Relaxed structures: ScCo4Sb2

In ScCo4Sb2, one Sc atom in 4 was replaced by Nb or Lu. All runs used one cell of 28 atoms, in which the atoms and the lattice relaxed.

ScCo4Sb2 (P42/mnm), spin-polarized, relaxed in PBEsol:
{"group": "P4_2/mnm", "cell": {"a": 7.272, "c": 3.927}, "sites": [["Co", "8i", 0.0916, 0.3665, 0.5], ["Sb", "4f", 0.216, 0.784, 0.5], ["Sc", "2a", 0, 0, 0]]}

Nb substituting for Sc in ScCo4Sb2 (P42/mnm), 1 in 4, spin-polarized, relaxed in r2SCAN:
{"group": "Immm", "cell": {"a": 8.299, "b": 10.052, "c": 10.379}, "sites": [["Co", "8l", 0, 0.2404, 0.3661], ["Co", "8l", 0, 0.2593, 0.1335], ["Co", "16o", 0.25, 0.3668, 0.2661], ["Nb", "2a", 0, 0, 0], ["Sb", "4i", 0, 0, 0.2854], ["Sb", "4j", 0, 0.5, 0.2097], ["Sb", "8n", 0.2484, 0.2073, 0], ["Sc", "2b", 0, 0.5, 0.5], ["Sc", "4f", 0.2476, 0, 0.5]]}

Nb substituting for Sc in ScCo4Sb2 (P42/mnm), 1 in 4, spin-polarized, relaxed in PBEsol:
{"group": "Immm", "cell": {"a": 7.893, "b": 10.159, "c": 10.242}, "sites": [["Co", "8l", 0, 0.2295, 0.3644], ["Co", "8l", 0, 0.2659, 0.1371], ["Co", "16o", 0.2487, 0.3634, 0.2692], ["Nb", "2a", 0, 0, 0], ["Sb", "4i", 0, 0, 0.2781], ["Sb", "4j", 0, 0.5, 0.2127], ["Sb", "8n", 0.249, 0.2124, 0], ["Sc", "2b", 0, 0.5, 0.5], ["Sc", "4f", 0.2439, 0, 0.5]]}

Lu substituting for Sc in ScCo4Sb2 (P42/mnm), 1 in 4, spin-polarized, relaxed in r2SCAN:
{"group": "Immm", "cell": {"a": 8.188, "b": 10.343, "c": 10.433}, "sites": [["Co", "8l", 0, 0.1351, 0.2696], ["Co", "8l", 0, 0.3616, 0.2345], ["Co", "16o", 0.2485, 0.2337, 0.136], ["Lu", "2a", 0, 0, 0], ["Sb", "4g", 0, 0.294, 0], ["Sb", "4h", 0, 0.2145, 0.5], ["Sb", "8m", 0.2483, 0.5, 0.2856], ["Sc", "2b", 0, 0.5, 0.5], ["Sc", "4f", 0.2439, 0, 0.5]]}

Lu substituting for Sc in ScCo4Sb2 (P42/mnm), 1 in 4, spin-polarized, relaxed in PBEsol:
{"group": "Immm", "cell": {"a": 7.836, "b": 10.315, "c": 10.342}, "sites": [["Co", "8l", 0, 0.1369, 0.2735], ["Co", "8l", 0, 0.3608, 0.2296], ["Co", "16o", 0.2488, 0.2278, 0.1376], ["Lu", "2a", 0, 0, 0], ["Sb", "4g", 0, 0.2897, 0], ["Sb", "4h", 0, 0.2188, 0.5], ["Sb", "8m", 0.2484, 0.5, 0.2809], ["Sc", "2b", 0, 0.5, 0.5], ["Sc", "4f", 0.2437, 0, 0.5]]}
